Relaxed surfaces of NbW2 (I4/mmm)

Miller indices refer to the conventional cell with roughly a = 3.2 Å, c = 9.6 Å. A slab's termination, or an adsorbate's site, needn't be the most stable one. Unless it was free, the lattice is the bulk crystal's, which may come from another functional.

A (110) slab (7 Nb and 14 W atoms), relaxed in r2SCAN:
21
Lattice="4.5285 0 0 -2.2643 4.8305 0 0 0 28.3656" pbc="T T F"
Nb 0 0 7.336
W 2.264 1.673 7.491
W 0 3.158 7.491
Nb 2.264 0 9.64
W 0 1.636 9.65
W 2.264 3.195 9.65
Nb 0 0 11.922
W 2.264 1.644 11.919
W 0 3.186 11.919
Nb 2.264 0 14.183
W 0 1.648 14.183
W 2.264 3.183 14.183
Nb 0 0 16.443
W 2.264 1.644 16.447
W 0 3.186 16.447
Nb 2.264 0 18.725
W 0 1.636 18.716
W 2.264 3.195 18.716
W 2.264 1.673 20.874
W 0 3.158 20.874
Nb 0 0 21.03

A (103) slab (7 Nb and 14 W atoms), relaxed in r2SCAN:
21
Lattice="3.2022 0 0 -1.6011 6.8121 0 0 0 28.455" pbc="T T F"
Nb 1.601 4.557 7.395
W 1.601 0.078 7.529
W 0 2.228 7.498
Nb 1.601 2.309 9.697
W 0 4.595 9.682
W 1.601 6.805 9.667
W 1.601 4.556 11.932
Nb 1.601 0.034 11.96
W 0 2.339 11.985
W 1.601 2.297 14.202
Nb 0 4.593 14.227
W 0 0.077 14.253
W 1.601 0.035 16.47
Nb 0 2.339 16.495
W 1.601 4.63 16.523
Nb 0 0.065 18.758
W 1.601 2.381 18.788
W 0 4.591 18.773
W 0 2.296 20.926
W 1.601 0.145 20.957
Nb 1.601 4.629 21.06

A (001) slab (3 Nb and 6 W atoms), relaxed in r2SCAN with the first 3 atoms held:
9
Lattice="3.2022 0 0 0 3.2022 0 0 0 27.6253" pbc="T T F"
W 1.601 1.601 12.221
W 0 0 13.759
Nb 1.601 1.601 15.405
W 0 0 7.527
W 1.601 1.601 8.884
Nb 0 0 10.566
W 0 0 17.047
W 1.601 1.601 18.618
Nb 0 0 20.155

A (105) slab (18 Nb and 36 W atoms), relaxed in r2SCAN:
54
Lattice="3.2022 0 0 0 18.6998 0 0 0 29.6693" pbc="T T F"
Nb 0 0.135 7.557
W 1.601 2.236 8.094
W 0 11.63 8.158
W 1.601 13.623 8.535
W 0 4.335 8.577
Nb 1.601 6.597 8.995
Nb 0 15.878 8.95
W 1.601 18.18 9.616
W 0 8.778 9.655
W 1.601 10.953 10.105
W 0 1.65 10.181
Nb 1.601 3.89 10.742
Nb 0 13.209 10.715
W 1.601 15.438 11.226
W 0 6.092 11.257
W 1.601 8.233 11.749
W 0 17.575 11.748
Nb 1.601 1.115 12.379
Nb 0 10.46 12.354
W 1.601 12.693 12.944
W 0 3.357 12.962
W 1.601 5.525 13.444
W 0 14.857 13.41
Nb 0 7.732 14.004
Nb 1.601 17.064 13.99
W 0 0.594 14.58
W 1.601 9.95 14.593
W 1.601 2.78 15.089
W 0 12.124 15.076
Nb 0 5.01 15.679
Nb 1.601 14.342 15.666
W 0 16.549 16.226
W 1.601 7.217 16.26
W 1.601 0.017 16.708
W 0 9.381 16.725
Nb 0 2.259 17.29
Nb 1.601 11.614 17.315
W 1.601 4.5 17.921
W 0 13.841 17.921
W 0 6.636 18.443
W 1.601 15.983 18.412
Nb 0 18.185 18.927
Nb 1.601 8.865 18.954
W 1.601 1.724 19.489
W 0 11.121 19.564
W 1.601 13.296 20.014
W 0 3.894 20.053
Nb 1.601 6.197 20.719
Nb 0 15.477 20.674
W 0 8.451 21.134
W 1.601 17.74 21.092
W 1.601 10.444 21.512
W 0 1.138 21.576
Nb 1.601 3.239 22.112

A (114) slab (9 Nb and 18 W atoms), relaxed in r2SCAN:
27
Lattice="4.5285 0 0 2.2643 6.6213 0 0 0 29.047" pbc="T T F"
W 4.529 4.706 7.686
Nb 4.529 1.966 7.991
W 2.264 5.806 8.55
W 2.264 3.201 9.044
Nb 2.264 0.444 9.454
W 4.529 4.298 10.134
W 4.529 1.637 10.655
Nb 2.264 5.52 11.217
W 2.264 2.747 11.742
W 2.264 0.087 12.342
Nb 4.529 3.954 12.888
W 4.529 1.199 13.4
W 2.264 5.149 14.001
Nb 2.264 2.402 14.523
W 4.529 6.277 15.046
W 4.529 3.605 15.647
Nb 4.529 0.851 16.159
W 2.264 4.717 16.705
W 2.264 2.058 17.305
Nb 4.529 5.906 17.83
W 4.529 3.168 18.392
W 4.529 0.507 18.913
Nb 2.264 4.361 19.593
W 2.264 1.603 20.003
W 4.529 5.62 20.497
Nb 4.529 2.839 21.056
W 4.529 0.099 21.361

A (102) slab (10 Nb and 20 W atoms), relaxed in r2SCAN:
30
Lattice="3.2022 0 0 0 11.591 0 0 0 27.6403" pbc="T T F"
W 0 5.301 7.657
Nb 1.601 3.144 7.842
W 0 0.901 8.356
W 1.601 10.392 8.775
Nb 0 8.125 9.028
W 1.601 5.801 9.597
W 0 3.614 10.093
Nb 1.601 1.375 10.512
W 0 10.698 10.909
W 1.601 8.538 11.341
Nb 0 6.307 11.812
W 1.601 4.041 12.262
W 0 1.854 12.746
Nb 1.601 11.177 13.163
W 0 8.928 13.572
W 1.601 6.78 14.068
Nb 0 4.531 14.477
W 1.601 2.263 14.894
W 0 0.076 15.379
Nb 1.601 9.401 15.828
W 0 7.17 16.299
W 1.601 5.01 16.731
Nb 0 2.742 17.129
W 1.601 0.503 17.547
W 0 9.906 18.043
Nb 1.601 7.583 18.612
W 0 5.316 18.865
W 1.601 3.216 19.285
Nb 0 0.973 19.799
W 1.601 10.407 19.984

A (213) slab (10 Nb and 20 W atoms), relaxed in r2SCAN:
30
Lattice="5.3349 0 0 0.961 7.0955 0 0 0 26.5859" pbc="T T F"
Nb 5.412 4.247 7.492
W 1.581 1.866 7.608
W 3.852 6.642 7.598
Nb 4.393 1.576 8.658
W 2.885 3.938 8.705
W 1.498 6.285 8.709
W 1.925 1.189 10.015
W 0.523 3.548 10.015
Nb 4.37 5.915 10.007
W 4.9 0.783 11.342
Nb 3.418 3.149 11.331
W 1.916 5.522 11.319
Nb 2.448 0.393 12.648
W 0.959 2.763 12.631
W 4.904 5.12 12.657
Nb 2.456 4.723 13.938
W 0.961 7.092 13.929
W 3.945 2.354 13.955
W 5.338 4.333 15.243
Nb 1.486 1.967 15.255
W 3.949 6.69 15.267
W 4.381 1.568 16.571
W 2.979 3.927 16.571
Nb 1.495 6.296 16.579
W 2.018 1.179 17.881
Nb 0.51 3.54 17.928
W 4.367 5.926 17.877
W 3.323 3.25 18.978
W 2.013 5.57 18.988
Nb 4.826 0.869 19.094
